Relaxed point defects in TaAgCu2Se4 (P-42m)

Each is one defect in a periodic cell, named by the atoms that it adds and removes. Nearby atoms may have rearranged, and its site needn't be the most stable one. Unless it was free, the lattice is the bulk crystal's, which may come from another functional.

One interstitial H atom (Ag6Cu12HSe24Ta6, charge +1), loosely relaxed in HSE06:
49
Lattice="5.705 -5.705 6.1334 5.705 -5.705 -6.1334 5.705 11.41 0" pbc="T T T"
Cu 8.57 0.015 -6.123
Se 7.298 -4.102 -4.901
Se 10 4.288 -4.874
H 6.921 -4.459 -3.48
Ag 5.727 0.016 -3.067
Ag 11.426 0.023 -3.061
Ag 11.195 5.5 -2.983
Se 10.014 -9.963 -1.387
Se 7.158 -7.113 -1.362
Se 4.276 -4.257 -1.358
Se 10.007 -4.221 -1.374
Se 1.452 -1.394 -1.381
Se 7.173 -1.401 -1.371
Se 12.86 -1.405 -1.361
Se 4.283 1.436 -1.355
Se 10 1.458 -1.357
Se 7.148 4.282 -1.357
Cu 11.345 -8.496 -0.005
Ta 5.725 -5.677 0.01
Ta 11.418 -5.659 -0.001
Cu 8.571 -5.64 -0.025
Cu 5.742 -2.828 -0.03
Cu 11.433 -2.819 0.012
Cu 2.908 -0.052 0
Ta 5.74 0.019 0
Cu 8.585 0.023 0.009
Ta 11.429 0.029 0.005
Cu 14.271 0.058 -0.027
Cu 5.712 2.867 0.007
Cu 11.433 2.873 0.005
Ta 5.723 5.718 0.003
Cu 8.576 5.695 0.008
Cu 5.775 8.556 -0.026
Se 9.961 -7.081 1.361
Se 12.857 -4.252 1.368
Se 7.162 -4.234 1.353
Se 4.322 -1.436 1.369
Se 10.005 -1.402 1.373
Se 7.16 1.454 1.361
Se 12.869 1.462 1.368
Se 4.291 4.294 1.373
Se 10.011 4.293 1.374
Se 7.169 7.144 1.365
Ag 5.743 -5.674 3.038
Ag 5.727 0.041 3.067
Ag 11.44 0.026 3.073
Se 7.133 -1.413 4.781
Se 9.999 1.448 4.776
Ta 5.725 -5.682 6.084

One interstitial H atom (Ag6Cu12HSe24Ta6, atomic moments summing to 0.7 μB), loosely relaxed in HSE06:
49
Lattice="5.705 -5.705 6.1334 5.705 -5.705 -6.1334 5.705 11.41 0" pbc="T T T"
Se 7.122 -4.248 -4.786
Se 9.975 4.285 -4.765
Ag 5.711 -5.691 -3.07
Ag 11.404 -0.006 -3.073
Ag 5.697 0.005 -3.008
Se 7.135 -7.117 -1.353
Se 12.832 -1.429 -1.354
Se 9.979 1.438 -1.377
Se 15.663 1.44 -1.363
Se 7.12 4.289 -1.376
Se 9.965 7.137 -1.374
Se 7.117 9.987 -1.364
Se 9.921 -4.213 -1.282
Se 7.129 -1.418 -1.341
Se 4.259 1.444 -1.334
Ta 11.395 -11.394 -0.003
Cu 11.394 -8.525 -0.024
Cu 8.533 -5.7 0.049
Ta 11.377 -5.672 0.024
Cu 14.237 -5.696 -0.015
Cu 5.706 -2.832 -0.039
Cu 11.422 -2.831 0.04
Cu 2.833 -0.022 0.019
Cu 8.546 -0.002 -0.026
Ta 11.403 0.015 -0.001
Cu 14.253 -0.002 0.007
Cu 5.732 2.867 0.013
Cu 11.405 2.86 -0.01
Ta 5.686 5.717 -0.009
Cu 8.543 5.703 -0.007
Ta 11.392 5.716 0.001
Cu 5.693 8.565 0.002
Ta 5.659 0.045 0.09
Se 4.239 -1.543 1.345
Se 7.246 1.465 1.346
Se 4.256 4.282 1.349
Se 9.978 -7.128 1.388
Se 7.103 -4.261 1.376
Se 12.836 -4.278 1.39
Se 9.975 -1.408 1.372
Se 12.838 1.448 1.358
Se 9.964 4.273 1.354
Se 7.124 7.138 1.358
H 4.733 0.949 1.51
Ag 11.4 0.032 3.065
Ag 5.572 0.132 3.074
Ag 11.383 5.705 3.068
Se 7.065 -1.358 4.72
Se 9.96 1.449 4.769

One interstitial H atom (Ag6Cu12HSe24Ta6, charge -1), loosely relaxed in HSE06:
49
Lattice="5.705 -5.705 6.1334 5.705 -5.705 -6.1334 5.705 11.41 0" pbc="T T T"
Se 7.114 -4.267 -4.777
Se 9.977 4.277 -4.769
Ag 5.703 -5.694 -3.066
Ag 11.404 0.006 -3.074
Ag 5.727 -0.018 -2.978
Se 7.151 -7.107 -1.354
Se 4.275 -4.255 -1.375
Se 7.169 -1.461 -1.35
Se 12.826 -1.434 -1.358
Se 9.964 1.432 -1.379
Se 15.671 1.438 -1.362
Se 4.243 1.455 -1.418
Se 7.129 4.275 -1.382
Se 7.124 9.983 -1.368
Se 9.951 -4.241 -1.285
Ta 11.403 -11.401 -0.002
Cu 11.391 -8.537 0.007
Ta 5.701 -5.679 -0.001
Ta 11.397 -5.689 0.04
Cu 14.248 -5.699 0.01
Cu 5.686 -2.78 -0.003
Cu 11.419 -2.839 0.049
Cu 2.832 -0.017 0.016
Cu 8.494 0.02 0
Ta 11.389 0.009 -0.005
Cu 14.251 -0.006 0
Cu 5.723 2.862 0.002
Cu 11.403 2.862 -0.035
Ta 5.696 5.704 -0.01
Cu 8.553 5.706 -0.034
Cu 5.694 8.557 -0.012
Cu 8.549 -5.693 0.069
Ta 5.595 0.097 0.154
H 4.596 1.101 1.271
Se 12.831 1.446 1.347
Se 9.972 4.281 1.342
Se 7.133 7.135 1.346
Se 9.981 -7.133 1.404
Se 7.108 -4.252 1.38
Se 12.845 -4.276 1.398
Se 4.214 -1.552 1.402
Se 9.965 -1.408 1.367
Se 7.238 1.483 1.402
Se 4.273 4.284 1.356
Ag 11.405 0.012 3.059
Ag 5.628 0.067 3.107
Ag 11.396 5.707 3.064
Se 7.103 -1.403 4.774
Se 9.96 1.434 4.764
